Relaxed structures from a DFT study of a Si dangling bond (backed by two Si and one O) near the interface of HfO2/SiO2 on Si(001)

They can include metastable forms and reference structures, such as a clean host or a free molecule. Learned potentials proposed many of the starting structures, and made any amorphous part.

A reaction's end (H6Hf33O131Si122), relaxed in r2SCAN:
292
Lattice="10.8885 0 0 0 10.8885 0 1.0762 -0.3654 37.9438" pbc="T T T"
O 2.867 2.727 0.133
O 8.331 8.109 0.184
Si 9.475 9.266 0.242
Si 4.047 3.852 0.269
Si 1.604 1.731 0.404
Si 2.018 7.047 0.358
Si 4.119 9.386 0.401
Si 7.213 6.968 0.479
Si 7.526 1.795 0.55
Si 9.198 3.577 0.587
Si 0.258 8.147 1.524
Si 2.842 0.05 1.598
Si 5.691 2.78 1.636
Si 8.502 0.019 1.697
Si 3.045 5.462 1.703
Si 5.649 8.195 1.728
Si 0.116 2.765 1.84
Si 8.323 5.383 1.78
Si 4.288 1.376 2.96
Si 9.801 6.793 2.98
Si 1.546 9.528 2.984
Si 7.052 9.572 3.031
Si 6.944 4.101 3.144
Si 1.578 4.158 3.055
Si 4.359 6.802 3.113
Si 9.8 1.293 3.179
Si 5.647 0.026 4.369
Si 2.946 2.738 4.361
Si 8.366 2.704 4.427
Si 0.232 5.49 4.426
Si 2.929 8.187 4.372
Si 8.422 8.166 4.354
Si 5.663 5.466 4.52
Si 0.274 10.836 4.479
Si 1.625 1.372 5.775
Si 6.999 1.361 5.771
Si 4.269 4.08 5.789
Si 9.752 4.09 5.762
Si 1.586 6.844 5.771
Si 7.076 6.836 5.791
Si 4.303 9.541 5.75
Si 9.752 9.497 5.783
Si 2.971 0.018 7.148
Si 8.38 -0.005 7.105
Si 0.233 2.728 7.121
Si 5.655 2.73 7.127
Si 2.928 5.47 7.125
Si 5.681 8.19 7.127
Si 8.412 5.449 7.151
Si 0.224 8.158 7.152
Si 4.334 1.379 8.514
Si 9.737 1.359 8.467
Si 1.581 4.113 8.486
Si 7.019 4.082 8.488
Si 4.314 6.808 8.484
Si 9.763 6.806 8.528
Si 1.589 9.528 8.489
Si 7.046 9.545 8.498
Si 11.078 -0.023 9.823
Si 8.367 2.707 9.844
Si 2.976 2.782 9.831
Si 2.971 8.181 9.848
Si 5.713 0.026 9.864
Si 5.67 5.445 9.855
Si 11.116 5.442 9.88
Si 8.387 8.174 9.873
Si 1.585 1.377 11.07
Si 9.701 4.082 11.192
Si 1.605 6.822 11.211
Si 7.011 6.812 11.222
Si 4.372 9.537 11.194
Si 7.048 1.36 11.283
Si 4.341 4.103 11.269
Si 9.727 9.535 11.262
Si 2.987 0.084 12.408
Si 11.083 2.654 12.426
Si 2.987 5.516 12.596
Si 8.357 5.455 12.581
Si 5.701 8.183 12.627
Si 11.129 8.172 12.578
Si 8.351 -0.039 12.692
Si 5.704 2.731 12.661
Si 1.551 4.043 13.699
Si 1.683 9.606 13.755
Si 4.303 1.315 13.935
Si 9.808 1.324 13.923
Si 9.756 6.81 13.933
Si 7.034 4.118 14.048
Si 4.276 6.917 14.042
Si 7.029 9.479 14.154
Si 2.647 2.528 15.061
Si 10.967 5.179 15.073
Si 0.581 0.194 15.171
Si 8.759 2.96 15.196
Si 3.299 8.767 15.219
Si 5.115 10.393 15.236
Si 5.867 5.773 15.321
Si 8.268 7.844 15.462
O 1.591 1.402 15.605
O 9.876 4.079 15.678
O 7.079 6.772 15.778
H 0.879 5.802 16.15
O 3.065 3.35 16.399
O 8.234 2.167 16.527
H 5.382 -0.079 16.65
O 11.239 10.28 16.592
O 5.102 5.447 16.724
O 2.527 8.663 16.706
O 8.947 8.111 16.943
Si 1.311 9.373 17.545
O 6.498 3.572 17.79
Si 7.88 2.748 18
Si 2.611 3.379 17.953
O 10.08 5.933 17.973
O 1.091 3.976 18.099
Si 5.333 4.65 18.105
Si 9.813 7.516 18.195
O 11.252 8.265 18.237
O 2.714 1.878 18.533
O 9.237 3.513 18.491
O 3.854 4.196 18.631
Si 10.524 4.517 18.654
H 5.013 9.281 18.67
O 2.042 10.23 18.727
O 7.445 1.588 19.007
O 5.983 5.538 19.286
O 4.662 8.686 19.348
H 3.705 8.846 19.386
Si 2.118 0.771 19.534
O 9.023 7.749 19.614
O 0.624 1.299 19.889
O 6.747 10.134 19.967
O 10.723 4.776 20.224
Si 7.582 0.598 20.267
O 9.183 0.325 20.401
Si 6.362 5.183 20.821
O 2.991 0.578 20.868
Si 10.437 1.074 21.054
O 7.812 4.548 21.116
Si 9.157 8.01 21.218
Hf 5.905 8.814 21.196
O 5.255 4.142 21.428
O 6.302 6.658 21.511
O 10.311 8.984 21.615
O 7.128 1.239 21.669
O 3.236 5.761 21.678
Hf 9.711 4.493 21.839
O 10.064 2.448 21.903
O 4.128 8.236 22.024
O 7.782 8.555 21.981
O 9.301 6.601 22.073
O 1.53 7.708 22.143
O 2.822 3.139 22.161
Si 3.866 4.356 22.195
O 11.078 0.304 22.328
Si 2.977 7.167 22.42
O 5.365 10.294 22.532
Hf 3.14 1.031 22.808
Hf 0.667 9.243 23.131
O 11.287 4.84 23.151
Hf 7.54 6.65 23.309
O 2.553 9.966 23.297
Hf 6.562 0.844 23.521
O 4.891 1.965 23.573
O 1.587 1.823 23.759
O 6.456 5.008 23.82
O 3.826 4.583 23.854
O 8.848 4.867 23.938
Hf 10.428 1.548 23.96
O 8.407 1.987 24.011
O 3.298 7.167 24.084
O 5.858 7.593 24.088
Hf 4.44 9.174 24.093
Hf 1.827 3.836 24.188
Hf 10.403 6.04 24.735
O 11.44 7.829 24.66
O 10.612 10.602 24.723
O 8.695 7.449 24.779
O 6.211 10.137 24.864
O 3.706 0.35 25.042
Hf 7.496 3.606 25.007
Hf 5.024 5.907 25.001
O 10.98 3.079 25.262
O 6.566 1.662 25.533
O 1.347 5.479 25.487
Hf 4.527 2.2 25.715
O 2.704 3.017 25.912
O 5.578 4.003 25.934
Hf 2.139 7.314 26.012
O 3.693 8.777 26.006
O 6.681 6.261 26.341
O 3.741 6.016 26.521
O 8.585 9.765 26.514
O 9.754 5.991 26.607
Hf 6.801 -0.247 26.735
O 1.437 0.772 26.836
Hf 8.273 7.581 26.777
Hf 10.504 10.416 26.782
O 7.98 3.748 26.905
O 1.261 9.117 26.863
Hf 3.005 10.471 26.885
O 9.91 1.448 27.028
Hf 0.926 2.713 27.16
O 4.676 0.884 27.343
O 6.47 8.819 27.548
Hf 6.495 4.906 27.901
O 9.956 7.94 28.014
O 1.934 6.906 28.079
O 7.249 1.123 28.18
O 10.37 3.908 28.201
O 2.22 3.794 28.327
Hf 8.859 2.486 28.37
O 4.888 3.662 28.461
Hf 3.364 5.472 28.5
O 8.006 6.165 28.56
Hf 9.936 5.851 28.747
O 5.21 6.386 28.855
O 2.759 9.72 28.851
O 10.602 10.331 28.867
Hf 11.706 8.509 28.968
Hf 5.582 1.866 29.2
O 0.913 1.862 29.344
O 7.284 3.457 29.403
Hf 5.75 8.329 29.382
O 5.39 10.485 29.661
O 3.711 1.501 29.895
O 11.049 6.936 30.11
Hf 2.344 2.966 30.201
O 9.263 1.872 30.268
O 2.892 5.108 30.388
O 7.367 8.213 30.361
Hf 3.58 10.357 30.511
Hf 10.884 0.486 30.577
O 9.524 4.656 30.741
O 4.386 8.467 30.882
O 0.917 9.359 30.876
O 5.84 2.489 31.236
Hf 7.915 3.236 31.389
O 1.93 0.854 31.604
O 1.043 3.681 31.656
Si 7.699 8.403 31.931
Si 10.565 4.498 31.958
O 3.492 3.374 32.072
O 7.06 4.919 32.072
Hf 11.153 7.862 32.127
O 9.16 7.841 32.194
O 9.871 0.084 32.272
O 2.382 7.205 32.255
O 7.449 9.948 32.314
Si 4.821 2.589 32.51
Hf 2.502 5.178 32.459
O 7.801 1.703 32.63
O 11.223 5.81 32.619
O 6.49 7.584 32.746
O 3.193 9.831 32.695
Si 8.399 0.241 32.919
O 4.246 1.109 32.888
O 4.714 5.938 32.943
Hf 4.044 7.948 32.947
Si 2.732 0.469 32.99
O 9.751 3.587 33.066
Si 6.364 5.932 33.087
O 5.435 3.305 33.842
O 11.188 8.713 33.921
O 1.914 0.772 34.314
O 2.425 5.195 34.423
O 8.258 0.061 34.544
O 7.178 5.833 34.5
Si 9.973 3.435 34.724
O 3.405 7.617 34.81
O 11.499 2.878 35.068
O 9.25 7.463 35.236
O 3.479 2.534 35.328
O 8.779 2.508 35.258
O 9.63 4.91 35.279
Si 1.948 1.952 35.437
Si 5.107 2.789 35.369
Si 2.434 6.453 35.435
Si 10.748 8.134 35.352
O 6.191 1.562 35.523
Si 8.477 6.057 35.463
Si 7.805 1.236 35.554
O 11.815 6.98 35.731
O 5.438 3.801 36.608
O 10.801 9.223 36.59
O 1.86 1.265 36.905
O 2.868 5.888 36.9
O 7.859 5.993 36.967
O 8.155 0.775 37.055
H 5.846 9.593 37.136
H 10.765 3.639 37.206
O 4.114 7.884 37.869

A reaction's end (H6Hf33O131Si122), relaxed in r2SCAN:
292
Lattice="10.8885 0 0 0 10.8885 0 1.0762 -0.3654 37.9438" pbc="T T T"
O 2.868 2.725 0.123
O 8.331 8.108 0.177
Si 9.474 9.265 0.246
Si 4.046 3.852 0.27
Si 1.605 1.73 0.402
Si 2.017 7.044 0.359
Si 4.117 9.382 0.397
Si 7.213 6.968 0.479
Si 7.524 1.795 0.55
Si 9.197 3.575 0.585
Si 0.256 8.144 1.524
Si 2.841 0.047 1.593
Si 5.689 2.778 1.635
Si 8.499 0.017 1.697
Si 3.043 5.46 1.703
Si 5.647 8.193 1.726
Si 0.116 2.762 1.837
Si 8.323 5.381 1.777
Si 4.287 1.373 2.957
Si 9.8 6.79 2.979
Si 1.546 9.526 2.98
Si 7.049 9.569 3.029
Si 6.943 4.1 3.141
Si 1.577 4.154 3.054
Si 4.358 6.8 3.111
Si 9.799 1.291 3.177
Si 5.645 0.023 4.367
Si 2.944 2.733 4.359
Si 8.364 2.703 4.424
Si 0.23 5.486 4.423
Si 2.928 8.185 4.369
Si 8.419 8.162 4.352
Si 5.662 5.463 4.517
Si 0.273 10.832 4.476
Si 4.301 9.538 5.747
Si 1.624 1.366 5.773
Si 6.996 1.359 5.766
Si 4.267 4.076 5.786
Si 9.751 4.087 5.759
Si 1.584 6.839 5.766
Si 7.074 6.832 5.789
Si 9.751 9.493 5.779
Si 2.968 0.011 7.146
Si 8.379 -0.006 7.097
Si 0.231 2.722 7.116
Si 5.651 2.724 7.124
Si 8.41 5.445 7.148
Si 2.927 5.466 7.12
Si 0.221 8.152 7.147
Si 5.678 8.186 7.123
Si 4.33 1.373 8.513
Si 9.735 1.355 8.463
Si 1.58 4.107 8.478
Si 7.016 4.076 8.481
Si 4.31 6.804 8.48
Si 9.761 6.803 8.526
Si 1.587 9.518 8.485
Si 7.045 9.544 8.488
Si 11.074 -0.032 9.814
Si 8.363 2.702 9.839
Si 2.971 2.777 9.829
Si 5.668 5.44 9.845
Si 5.713 0.018 9.858
Si 11.116 5.434 9.871
Si 2.965 8.172 9.85
Si 8.385 8.179 9.865
Si 1.578 1.364 11.062
Si 9.7 4.078 11.185
Si 1.601 6.805 11.211
Si 7.005 6.817 11.205
Si 4.373 9.53 11.19
Si 7.046 1.352 11.279
Si 4.341 4.099 11.26
Si 9.726 9.534 11.262
Si 2.992 0.081 12.398
Si 11.066 2.632 12.418
Si 2.984 5.496 12.597
Si 8.358 5.471 12.557
Si 5.692 8.168 12.626
Si 11.121 8.158 12.571
Si 8.348 -0.04 12.697
Si 5.702 2.726 12.651
Si 1.55 4.002 13.68
Si 1.695 9.583 13.725
Si 4.304 1.313 13.933
Si 9.793 1.329 13.945
Si 9.738 6.815 13.939
Si 7.039 4.138 14.007
Si 4.263 6.905 14.047
Si 7.011 9.476 14.147
Si 10.996 5.185 15.031
Si 0.579 0.154 15.13
Si 2.635 2.497 15.073
Si 8.75 3.011 15.19
Si 3.298 8.759 15.223
Si 5.107 10.392 15.236
Si 5.861 5.758 15.312
Si 8.239 7.848 15.464
O 1.611 1.332 15.601
O 9.901 4.104 15.68
O 7.065 6.762 15.783
O 1.199 5.871 16.048
O 3.022 3.313 16.423
O 8.094 2.291 16.501
O 11.214 10.163 16.5
H 5.386 -0.068 16.638
O 5.12 5.384 16.715
O 2.539 8.656 16.712
H 0.918 6.419 16.785
O 8.899 8.123 16.959
H 10.62 1.792 17.438
H 10.262 1.153 17.531
Si 1.303 9.355 17.522
Si 7.793 2.745 18.021
Si 2.542 3.394 17.965
O 6.364 3.502 17.99
O 10.041 5.941 17.97
O 0.998 3.932 18.114
Si 5.252 4.662 18.143
Si 9.772 7.529 18.199
O 11.246 8.214 18.195
O 9.124 3.555 18.517
O 2.675 1.916 18.592
O 3.745 4.275 18.639
Si 10.449 4.511 18.657
O 1.922 10.285 18.691
O 7.476 1.474 18.942
O 5.906 5.599 19.297
Si 2.065 0.774 19.54
O 9.007 7.762 19.633
O 0.581 1.307 19.945
O 6.668 10.07 19.98
Si 7.535 0.544 20.249
O 10.676 4.782 20.223
O 9.133 0.262 20.444
Si 6.361 5.203 20.806
O 2.942 0.571 20.877
Si 10.381 1.046 21.078
O 7.804 4.546 21.087
Si 9.186 8.004 21.234
Hf 5.984 8.809 21.311
O 5.262 4.165 21.434
O 6.365 6.674 21.513
O 7.071 1.215 21.637
O 10.357 8.964 21.595
O 3.232 5.765 21.666
Hf 9.691 4.473 21.84
O 10.012 2.43 21.914
O 4.132 8.239 21.886
O 9.304 6.592 22.083
O 7.843 8.583 22.056
O 2.833 3.147 22.167
Si 3.868 4.372 22.192
O 1.533 7.704 22.157
O 11.021 0.287 22.361
Si 2.997 7.192 22.374
O 5.379 10.285 22.574
Hf 3.135 1.041 22.791
O 11.275 4.823 23.148
Hf 0.68 9.242 23.137
Hf 7.565 6.645 23.336
O 2.57 9.962 23.293
Hf 6.567 0.858 23.528
O 4.89 1.964 23.578
O 1.575 1.82 23.738
O 3.824 4.605 23.85
O 6.454 5.015 23.818
Hf 10.42 1.545 23.978
O 8.394 1.989 24.008
O 8.844 4.873 23.951
O 3.333 7.213 24.048
O 5.866 7.623 24.045
Hf 4.426 9.2 24.125
Hf 1.829 3.835 24.176
Hf 10.416 6.039 24.736
O 11.448 7.834 24.667
O 10.624 10.604 24.746
O 8.717 7.459 24.788
O 6.209 10.156 24.886
Hf 7.486 3.613 25.014
Hf 5.025 5.928 24.984
O 3.704 0.344 25.056
O 10.986 3.084 25.265
O 6.565 1.678 25.542
O 1.367 5.487 25.468
Hf 4.528 2.204 25.719
O 2.703 3.016 25.9
O 5.573 4.017 25.93
Hf 2.145 7.322 26.012
O 3.704 8.779 26.028
O 6.689 6.274 26.322
O 3.747 6.028 26.509
O 8.588 9.774 26.523
O 9.776 5.999 26.61
Hf 6.804 -0.24 26.753
Hf 8.285 7.591 26.784
Hf 10.508 10.42 26.797
O 1.443 0.779 26.851
O 7.983 3.761 26.905
O 1.27 9.124 26.871
Hf 3.008 10.479 26.904
O 9.911 1.455 27.029
Hf 0.929 2.719 27.161
O 4.679 0.894 27.35
O 6.479 8.821 27.553
Hf 6.499 4.92 27.893
O 9.964 7.952 28.017
O 1.935 6.907 28.072
O 7.254 1.137 28.186
O 10.377 3.917 28.202
O 2.231 3.795 28.32
Hf 8.865 2.497 28.376
O 4.895 3.673 28.455
Hf 3.369 5.475 28.494
O 8.012 6.178 28.549
Hf 9.944 5.858 28.75
O 5.214 6.393 28.846
O 2.763 9.724 28.865
O 10.609 10.337 28.878
Hf 0.825 8.515 28.977
Hf 5.587 1.882 29.203
O 0.915 1.872 29.346
O 7.29 3.473 29.402
Hf 5.755 8.334 29.387
O 5.4 10.49 29.658
O 3.717 1.51 29.894
O 11.058 6.94 30.11
Hf 2.347 2.973 30.2
O 9.268 1.883 30.27
O 2.896 5.115 30.38
O 7.372 8.209 30.364
Hf 3.595 10.366 30.519
Hf 10.891 0.494 30.586
O 9.529 4.668 30.737
O 4.394 8.474 30.886
O 0.915 9.364 30.884
O 5.843 2.503 31.234
Hf 7.919 3.247 31.392
O 1.935 0.861 31.603
O 1.046 3.69 31.653
Si 7.702 8.407 31.933
Si 10.568 4.506 31.956
O 3.495 3.382 32.068
O 7.063 4.93 32.07
Hf 11.156 7.87 32.136
O 9.164 7.846 32.196
O 9.872 0.095 32.275
O 2.387 7.213 32.254
O 7.452 9.955 32.306
Si 4.823 2.598 32.509
Hf 2.506 5.186 32.459
O 7.799 1.709 32.625
O 11.227 5.817 32.62
O 3.199 9.838 32.695
O 6.493 7.592 32.751
Si 8.398 0.248 32.918
O 4.25 1.115 32.878
O 4.716 5.945 32.941
Si 2.736 0.475 32.99
Hf 4.047 7.954 32.955
O 9.749 3.594 33.059
Si 6.367 5.939 33.088
O 5.436 3.312 33.841
O 11.19 8.721 33.925
O 1.915 0.777 34.311
O 2.428 5.199 34.419
O 8.253 0.065 34.541
O 7.179 5.836 34.5
Si 9.973 3.438 34.721
O 3.405 7.619 34.811
O 11.499 2.883 35.06
O 8.778 2.511 35.249
O 9.25 7.467 35.232
O 3.479 2.54 35.32
O 9.631 4.914 35.273
Si 1.948 1.957 35.436
Si 5.107 2.796 35.37
Si 2.433 6.454 35.437
Si 10.747 8.138 35.355
O 6.19 1.567 35.518
Si 8.478 6.06 35.464
Si 7.803 1.24 35.554
O 11.814 6.98 35.725
O 5.438 3.807 36.608
O 10.803 9.225 36.593
O 1.86 1.269 36.9
O 2.865 5.885 36.899
O 7.859 5.993 36.965
O 8.156 0.778 37.051
H 5.843 9.587 37.13
H 10.759 3.632 37.2
O 4.113 7.879 37.865

A reaction's end (H6Hf33O131Si122), relaxed in r2SCAN:
292
Lattice="10.8885 0 0 0 10.8885 0 1.0762 -0.3654 37.9438" pbc="T T T"
O 2.867 2.729 0.135
O 8.33 8.112 0.187
Si 9.474 9.268 0.244
Si 4.046 3.854 0.27
Si 1.603 1.733 0.406
Si 2.017 7.048 0.359
Si 4.118 9.388 0.402
Si 7.212 6.97 0.48
Si 7.525 1.797 0.551
Si 9.197 3.579 0.589
Si 0.257 8.149 1.525
Si 2.841 0.052 1.6
Si 5.69 2.782 1.638
Si 8.5 0.021 1.698
Si 3.044 5.464 1.704
Si 5.647 8.197 1.729
Si 0.115 2.767 1.842
Si 8.322 5.385 1.782
Si 4.287 1.378 2.962
Si 9.8 6.795 2.982
Si 1.545 9.53 2.985
Si 7.05 9.575 3.032
Si 6.942 4.103 3.146
Si 1.577 4.16 3.056
Si 4.357 6.804 3.115
Si 9.799 1.295 3.181
Si 5.646 0.028 4.371
Si 2.945 2.74 4.362
Si 8.365 2.706 4.429
Si 0.231 5.492 4.427
Si 2.928 8.189 4.374
Si 8.42 8.168 4.355
Si 5.661 5.468 4.521
Si 0.273 10.838 4.481
Si 1.624 1.374 5.776
Si 6.998 1.363 5.772
Si 4.267 4.082 5.79
Si 9.751 4.092 5.763
Si 1.585 6.846 5.772
Si 7.075 6.838 5.793
Si 4.302 9.543 5.752
Si 9.751 9.499 5.784
Si 2.969 0.02 7.149
Si 8.379 -0.003 7.106
Si 0.232 2.729 7.123
Si 5.654 2.732 7.128
Si 2.927 5.472 7.127
Si 5.679 8.192 7.129
Si 8.41 5.451 7.152
Si 0.222 8.16 7.153
Si 4.332 1.381 8.515
Si 9.735 1.362 8.469
Si 1.579 4.115 8.487
Si 7.017 4.084 8.489
Si 4.312 6.81 8.485
Si 9.761 6.808 8.529
Si 1.588 9.53 8.49
Si 7.045 9.547 8.499
Si 11.076 -0.021 9.824
Si 8.365 2.709 9.845
Si 2.975 2.784 9.833
Si 2.969 8.182 9.85
Si 5.711 0.029 9.864
Si 5.668 5.447 9.857
Si 11.114 5.445 9.88
Si 8.385 8.176 9.875
Si 1.584 1.378 11.072
Si 9.699 4.085 11.193
Si 1.603 6.823 11.213
Si 7.008 6.813 11.224
Si 4.372 9.539 11.194
Si 7.045 1.363 11.284
Si 4.338 4.105 11.271
Si 9.726 9.536 11.263
Si 2.988 0.084 12.409
Si 11.081 2.657 12.425
Si 2.984 5.518 12.6
Si 8.354 5.456 12.583
Si 5.698 8.186 12.628
Si 11.128 8.173 12.579
Si 8.349 -0.036 12.69
Si 5.7 2.733 12.664
Si 1.548 4.043 13.702
Si 1.685 9.606 13.755
Si 4.299 1.317 13.938
Si 9.806 1.327 13.919
Si 9.754 6.812 13.934
Si 4.272 6.921 14.045
Si 7.031 4.12 14.052
Si 7.027 9.482 14.153
Si 2.641 2.527 15.065
Si 10.963 5.181 15.073
Si 0.577 0.194 15.162
Si 8.757 2.96 15.197
Si 3.297 8.773 15.228
Si 5.115 10.396 15.238
Si 5.864 5.779 15.323
Si 8.267 7.849 15.461
O 1.585 1.399 15.61
O 9.873 4.08 15.678
O 7.077 6.778 15.776
H 0.875 5.806 16.15
O 3.061 3.351 16.401
O 8.235 2.163 16.526
O 11.225 10.262 16.57
H 5.385 -0.078 16.652
O 5.099 5.464 16.73
O 2.538 8.67 16.725
O 8.941 8.119 16.942
Si 1.302 9.384 17.546
O 6.49 3.57 17.768
Si 7.874 2.751 17.995
Si 2.604 3.39 17.954
O 10.07 5.938 17.971
O 1.084 3.989 18.093
Si 5.331 4.649 18.102
Si 9.808 7.522 18.193
O 11.251 8.264 18.232
O 2.705 1.897 18.547
O 9.227 3.52 18.487
O 3.846 4.213 18.627
H 5.071 9.165 18.611
Si 10.515 4.523 18.651
O 1.999 10.267 18.713
O 7.433 1.601 19.009
H 3.964 8.181 19.127
O 5.987 5.522 19.29
O 4.87 8.482 19.266
Si 2.099 0.784 19.537
O 9.018 7.757 19.612
O 0.606 1.32 19.897
O 6.715 10.158 19.975
O 10.718 4.778 20.221
Si 7.563 0.616 20.274
O 9.163 0.332 20.41
Si 6.367 5.176 20.826
O 2.97 0.592 20.873
Si 10.422 1.079 21.06
O 7.815 4.539 21.12
Si 9.159 8.013 21.216
Hf 5.916 8.812 21.197
O 5.255 4.141 21.434
O 6.312 6.654 21.512
O 10.315 8.983 21.61
O 7.115 1.261 21.674
O 3.242 5.769 21.671
Hf 9.713 4.496 21.841
O 10.055 2.453 21.913
O 4.132 8.238 22.009
O 7.785 8.562 21.981
O 9.298 6.603 22.07
O 1.531 7.709 22.145
O 2.818 3.149 22.167
Si 3.865 4.363 22.198
O 11.061 0.305 22.331
Si 2.98 7.174 22.417
O 5.361 10.301 22.537
Hf 3.139 1.034 22.807
Hf 0.667 9.246 23.13
O 11.289 4.846 23.152
Hf 7.543 6.652 23.313
O 2.553 9.968 23.297
Hf 6.555 0.85 23.526
O 4.887 1.974 23.579
O 1.584 1.824 23.758
O 6.457 5.011 23.822
O 3.824 4.595 23.855
O 8.848 4.871 23.941
Hf 10.425 1.55 23.965
O 8.404 1.987 24.018
O 3.302 7.177 24.081
O 5.859 7.598 24.084
Hf 4.441 9.181 24.093
Hf 1.827 3.837 24.187
Hf 10.405 6.043 24.738
O 11.441 7.833 24.66
O 10.614 10.603 24.727
O 8.697 7.453 24.781
O 6.211 10.139 24.868
O 3.706 0.352 25.046
Hf 7.495 3.609 25.009
Hf 5.025 5.913 25.001
O 10.98 3.084 25.263
O 6.563 1.666 25.538
O 1.35 5.484 25.487
Hf 4.526 2.204 25.72
O 2.702 3.021 25.912
O 5.578 4.008 25.934
Hf 2.14 7.319 26.012
O 3.694 8.78 26.008
O 6.682 6.265 26.342
O 3.742 6.021 26.521
O 8.585 9.768 26.517
O 9.755 5.995 26.61
Hf 6.8 -0.244 26.738
O 1.438 0.776 26.839
Hf 8.275 7.585 26.779
Hf 10.504 10.419 26.785
O 7.98 3.751 26.906
O 1.262 9.12 26.866
Hf 3.006 10.474 26.887
O 9.91 1.451 27.028
Hf 0.925 2.716 27.161
O 4.675 0.886 27.347
O 6.471 8.82 27.551
Hf 6.495 4.909 27.901
O 9.956 7.943 28.016
O 1.933 6.909 28.08
O 7.249 1.125 28.182
O 10.371 3.911 28.203
O 2.221 3.796 28.327
Hf 8.859 2.489 28.372
O 4.888 3.663 28.46
Hf 3.364 5.475 28.5
O 8.006 6.168 28.561
Hf 9.936 5.854 28.749
O 5.21 6.388 28.856
O 2.759 9.722 28.853
O 10.603 10.334 28.87
Hf 11.707 8.512 28.971
Hf 5.582 1.868 29.202
O 0.913 1.865 29.346
O 7.285 3.46 29.404
Hf 5.751 8.331 29.384
O 5.391 10.487 29.663
O 3.711 1.504 29.897
O 11.049 6.939 30.112
Hf 2.344 2.969 30.202
O 9.263 1.875 30.27
O 2.892 5.111 30.388
O 7.368 8.214 30.364
Hf 3.581 10.359 30.513
Hf 10.885 0.489 30.579
O 9.525 4.659 30.743
O 4.386 8.469 30.884
O 0.917 9.361 30.879
O 5.84 2.492 31.238
Hf 7.916 3.239 31.391
O 1.93 0.857 31.606
O 1.043 3.684 31.657
Si 7.699 8.405 31.933
Si 10.565 4.501 31.959
O 3.493 3.377 32.073
O 7.06 4.922 32.074
Hf 11.153 7.865 32.129
O 9.161 7.844 32.197
O 9.871 0.087 32.274
O 2.382 7.208 32.257
O 7.449 9.951 32.315
Si 4.821 2.592 32.511
Hf 2.502 5.181 32.46
O 7.801 1.706 32.632
O 11.223 5.813 32.621
O 6.49 7.587 32.749
O 3.194 9.834 32.697
Si 8.399 0.244 32.92
O 4.246 1.112 32.89
O 4.714 5.941 32.945
Hf 4.044 7.951 32.949
Si 2.733 0.471 32.991
O 9.751 3.59 33.068
Si 6.364 5.935 33.088
O 5.434 3.308 33.844
O 11.189 8.715 33.923
O 1.914 0.775 34.316
O 2.425 5.197 34.424
O 8.257 0.063 34.545
O 7.178 5.835 34.502
Si 9.973 3.437 34.726
O 3.405 7.619 34.812
O 11.499 2.881 35.07
O 9.25 7.465 35.238
O 3.479 2.537 35.33
O 8.779 2.51 35.26
O 9.63 4.912 35.282
Si 1.948 1.954 35.438
Si 5.107 2.792 35.37
Si 2.434 6.455 35.436
Si 10.748 8.136 35.353
O 6.191 1.565 35.524
Si 8.477 6.059 35.465
Si 7.805 1.239 35.555
O 11.815 6.982 35.733
O 5.438 3.804 36.61
O 10.801 9.225 36.592
O 1.86 1.267 36.906
O 2.868 5.889 36.901
O 7.858 5.995 36.969
O 8.154 0.777 37.056
H 5.844 9.595 37.137
H 10.764 3.641 37.207
O 4.113 7.886 37.871
